Relaxed crystal structures

Zr4MoNi (F-43m), relaxed in r2SCAN:
{"group": "F-43m", "cell": {"a": 12.405}, "sites": [["Zr", "16e", 0.1012, 0.1012, 0.1012], ["Zr", "24f", 0.315, 0, 0], ["Zr", "24g", 0.5472, 0.25, 0.25], ["Mo", "16e", 0.3321, 0.3321, 0.3321], ["Ni", "16e", 0.8908, 0.8908, 0.8908]]}

ZrMoCr (Imma), relaxed in r2SCAN:
{"group": "Imma", "cell": {"a": 5.221, "b": 5.179, "c": 7.623}, "sites": [["Zr", "4e", 0, 0.25, 0.6248], ["Mo", "4a", 0, 0, 0], ["Cr", "4c", 0.25, 0.25, 0.25]]}

ZrVMo (Imma), relaxed in r2SCAN:
{"group": "Imma", "cell": {"a": 5.215, "b": 5.374, "c": 7.436}, "sites": [["Zr", "4e", 0, 0.25, 0.6248], ["V", "4a", 0, 0, 0], ["Mo", "4c", 0.25, 0.25, 0.25]]}
